Relaxed crystal structures

(NS2)(AsF6) (C2/m), relaxed in r2SCAN+D4:
{"group": "C2/m", "cell": {"a": 9.896, "b": 6.174, "c": 5.276, "beta": 84.45}, "sites": [["As", "2a", 0, 0, 0], ["N", "2d", 0, 0.5, 0.5], ["S", "4i", 0.3498, 0, 0.5619], ["F", "4i", 0.1552, 0, 0.1295], ["F", "4i", 0.9146, 0, 0.306], ["F", "4g", 0, 0.2805, 0]]}

SbNS2F6 (C2/m), relaxed in r2SCAN+D4:
{"group": "C2/m", "cell": {"a": 10.07, "b": 6.467, "c": 5.381, "beta": 86.06}, "sites": [["Sb", "2a", 0, 0, 0], ["N", "2d", 0, 0.5, 0.5], ["S", "4i", 0.3522, 0, 0.5459], ["F", "4i", 0.1644, 0, 0.1514], ["F", "4i", 0.9049, 0, 0.3181], ["F", "4g", 0, 0.2916, 0]]}

AsS2BrF6 (P1), relaxed in r2SCAN+D4:
{"group": "P1", "cell": {"a": 4.918, "b": 6.759, "c": 5.726, "alpha": 90.17, "beta": 92.81, "gamma": 63.18}, "sites": [["As", "1a", 0, 0, 0], ["F", "1a", 0.2327, 0.1009, 0.1395], ["F", "1a", 0.7628, 0.9027, 0.8633], ["F", "1a", 0.9068, 0.9429, 0.2738], ["F", "1a", 0.0957, 0.0546, 0.7278], ["F", "1a", 0.6977, 0.2672, -0.0006], ["F", "1a", 0.3021, 0.7337, 0.0006], ["S", "1a", 0.1337, 0.4554, 0.6624], ["S", "1a", 0.4514, 0.3654, 0.4615], ["Br", "1a", 0.6632, 0.6404, 0.4385]]}

(S2Cl)(AsF6) (P1), relaxed in r2SCAN+D4:
{"group": "P1", "cell": {"a": 6.122, "b": 7.071, "c": 5.012, "alpha": 89.45, "beta": 92.43, "gamma": 53.65}, "sites": [["As", "1a", 0, 0, 0], ["F", "1a", 0.1708, 0.1108, 0.1258], ["F", "1a", 0.8225, 0.8963, 0.8614], ["F", "1a", 1.0786, 0.8317, 0.2896], ["F", "1a", -0.0849, 0.1692, 0.7015], ["F", "1a", 0.7014, 0.2323, 0.1254], ["F", "1a", 0.2951, 0.7693, -0.133], ["S", "1a", -0.0086, 0.4898, 0.6772], ["S", "1a", 0.3281, 0.3504, 0.5496], ["Cl", "1a", 0.6886, 0.6612, 0.3887]]}

(NS2F2)(BF4) (Imm2), relaxed in r2SCAN+D4:
{"group": "Imm2", "cell": {"a": 5.537, "b": 7.586, "c": 7.219}, "sites": [["B", "2a", 0, 0, 0], ["N", "2a", 0, 0, 0.4962], ["S", "4d", 0, 0.1981, 0.4734], ["F", "4c", 0.2082, 0, 0.8905], ["F", "4d", 0, 0.1517, 0.1123], ["F", "4d", 0, 0.2778, 0.6772]]}

(NS2F2)(BF4) (Imm2), relaxed in r2SCAN+D4:
{"group": "Imm2", "cell": {"a": 5.04, "b": 9.083, "c": 7.779}, "sites": [["B", "2a", 0, 0, 0], ["N", "2a", 0, 0, 0.4451], ["S", "4d", 0, 0.1598, 0.385], ["F", "4c", 0.2234, 0, 0.1082], ["F", "4d", 0, 0.1267, 0.898], ["F", "4d", 0, 0.2458, 0.5601]]}

(SF2)(CSOF4) (P1), relaxed in r2SCAN+D4:
{"group": "P1", "cell": {"a": 4.813, "b": 8.275, "c": 4.418, "alpha": 67.37, "beta": 91.39, "gamma": 98.32}, "sites": [["S", "1a", 0.019, 0, 0], ["F", "1a", 0.7256, 0.8806, 0.9988], ["F", "1a", 0.1511, 0.8552, 0.3011], ["O", "1a", 0.503, 0.2124, 0.9931], ["S", "1a", 0.4184, 0.3088, 0.1818], ["F", "1a", 0.704, 0.4109, 0.2632], ["C", "1a", 0.3317, 0.5226, 0.8536], ["F", "1a", 0.2546, 0.6263, 0.9914], ["F", "1a", 0.1184, 0.4761, 0.6911], ["F", "1a", 0.5496, 0.6052, 0.6493]]}

(SF2)(CSOF4) (P1), relaxed in r2SCAN+D4:
{"group": "P1", "cell": {"a": 4.314, "b": 8.67, "c": 4.696, "alpha": 66.01, "beta": 91.63, "gamma": 96.41}, "sites": [["S", "1a", 0, 0, 0], ["F", "1a", 0.1847, 0.0718, 0.2328], ["C", "1a", 0.8915, 0.2016, 0.7176], ["F", "1a", 0.6983, 0.164, 0.5229], ["F", "1a", 0.7479, 0.2836, 0.8524], ["F", "1a", 0.134, 0.3075, 0.5534], ["O", "1a", 0.6691, 0.7751, 0.7055], ["S", "1a", 0.4667, 0.6703, 0.9635], ["F", "1a", 0.298, 0.5252, 0.8697], ["F", "1a", 0.6842, 0.5451, 0.213]]}

(SF2)(CSOF4) (P1), relaxed in r2SCAN+D3:
{"group": "P1", "cell": {"a": 4.206, "b": 4.727, "c": 8.013, "alpha": 95.15, "beta": 88.02, "gamma": 76.39}, "sites": [["S", "1a", 0, 0, 0], ["F", "1a", 0.7223, 0.8273, 0.0522], ["S", "1a", 0.7012, 0.2685, 0.8394], ["O", "1a", 0.3632, 0.3066, 0.9046], ["F", "1a", 0.7289, 0.0277, 0.6772], ["C", "1a", 0.2565, 0.4934, 0.4189], ["F", "1a", 0.1165, 0.2976, 0.479], ["F", "1a", 0.4852, 0.3618, 0.3014], ["F", "1a", 0.3918, 0.6212, 0.5422], ["F", "1a", 0.0334, 0.6932, 0.3539]]}

(SF2)(CSOF4) (P1), relaxed in r2SCAN+D3:
{"group": "P1", "cell": {"a": 4.521, "b": 4.3, "c": 8.322, "alpha": 88.64, "beta": 89.95, "gamma": 73.75}, "sites": [["S", "1a", 0, 0, 0], ["F", "1a", 0.6997, -0.1348, 1.0128], ["S", "1a", 0.165, 0.7877, 0.774], ["O", "1a", 0.8995, -0.2783, 0.7005], ["F", "1a", 0.3712, 0.4315, 0.8418], ["C", "1a", 0.5721, 0.5141, 0.37], ["F", "1a", 0.491, 0.3707, 0.2448], ["F", "1a", 0.3662, 0.7968, 0.3909], ["F", "1a", 0.5855, 0.3284, 0.5001], ["F", "1a", 0.8455, 0.5598, 0.3428]]}

(S2IF2)(BF4) (P1), relaxed in r2SCAN+D3:
{"group": "P1", "cell": {"a": 6.314, "b": 5.442, "c": 6.535, "alpha": 107.52, "beta": 79.17, "gamma": 117.46}, "sites": [["S", "1a", 0, 0, 0], ["F", "1a", 0.7656, -0.1897, 0.1159], ["F", "1a", 0.1466, 0.8462, 0.0249], ["S", "1a", 0.1414, 0.3763, 0.2194], ["I", "1a", 0.3098, 0.2898, 0.473], ["B", "1a", 0.6982, 0.2384, 0.7532], ["F", "1a", 0.7091, 0.0137, 0.5925], ["F", "1a", 0.4594, 1.2141, 0.7814], ["F", "1a", 0.7553, 0.2362, 0.9516], ["F", "1a", 0.8494, 0.5001, 0.7042]]}

(S2OF2)(SeF4) (P1), relaxed in r2SCAN+D3:
{"group": "P1", "cell": {"a": 6.968, "b": 6.357, "c": 5.083, "alpha": 121.49, "beta": 69.34, "gamma": 108.65}, "sites": [["S", "1a", 0, 0, 0], ["F", "1a", 0.8748, 0.8564, 0.7233], ["S", "1a", 0.7805, 0.2438, 0.3542], ["O", "1a", 0.619, 0.1723, 0.1871], ["F", "1a", 0.6812, 0.109, 0.5794], ["Se", "1a", 0.3838, 0.4295, 0.2415], ["F", "1a", 0.1498, 0.2936, 0.4718], ["F", "1a", 0.6006, 0.6036, 0.0817], ["F", "1a", 0.2317, 0.6259, 0.3096], ["F", "1a", 0.4533, 0.6153, 0.5959]]}

GeS2OF6 (P1), relaxed in r2SCAN+D4:
{"group": "P1", "cell": {"a": 6.48, "b": 5.366, "c": 4.802, "alpha": 103.9, "beta": 80.34, "gamma": 93.09}, "sites": [["S", "1a", 0, 0, 0], ["F", "1a", 0.8135, 0.8332, 0.8622], ["S", "1a", 0.8342, 0.316, 0.2617], ["O", "1a", 0.6265, 0.2693, 0.1566], ["F", "1a", 0.7809, 0.2484, 0.5741], ["Ge", "1a", 0.3987, 0.5324, 0.2631], ["F", "1a", 0.2459, 0.2684, 0.328], ["F", "1a", 0.4013, 0.5314, 0.9053], ["F", "1a", 0.5849, 0.738, 0.4141], ["F", "1a", 0.1945, 0.739, 0.4306]]}

SiS2OF6 (P1), relaxed in r2SCAN+D4:
{"group": "P1", "cell": {"a": 7.176, "b": 5.295, "c": 4.701, "alpha": 101.52, "beta": 85.48, "gamma": 104.46}, "sites": [["S", "1a", 0, 0, 0], ["F", "1a", 0.8334, 0.774, 0.8221], ["S", "1a", 0.8225, 0.2738, 0.1801], ["O", "1a", 0.6336, 0.1374, 0.0708], ["F", "1a", 0.8148, 0.2386, 0.5166], ["Si", "1a", 0.3777, 0.6811, 0.2609], ["F", "1a", 0.228, 0.4311, 0.3432], ["F", "1a", 0.3596, 0.6576, 0.9271], ["F", "1a", 0.5823, 0.6717, 0.3393], ["F", "1a", 0.3196, 0.9329, 0.4376]]}

SiS2OF6 (P1), relaxed in r2SCAN+rVV10:
{"group": "P1", "cell": {"a": 7.058, "b": 5.243, "c": 4.665, "alpha": 100.67, "beta": 85.13, "gamma": 104.74}, "sites": [["S", "1a", 0, 0, 0], ["F", "1a", 0.8309, 0.7765, 0.8186], ["S", "1a", 0.8214, 0.2777, 0.1766], ["O", "1a", 0.6288, 0.1418, 0.0688], ["F", "1a", 0.8114, 0.2413, 0.5163], ["Si", "1a", 0.3771, 0.6792, 0.2624], ["F", "1a", 0.2273, 0.423, 0.3483], ["F", "1a", 0.359, 0.6555, 0.9264], ["F", "1a", 0.5863, 0.676, 0.3418], ["F", "1a", 0.3137, 0.9286, 0.4385]]}
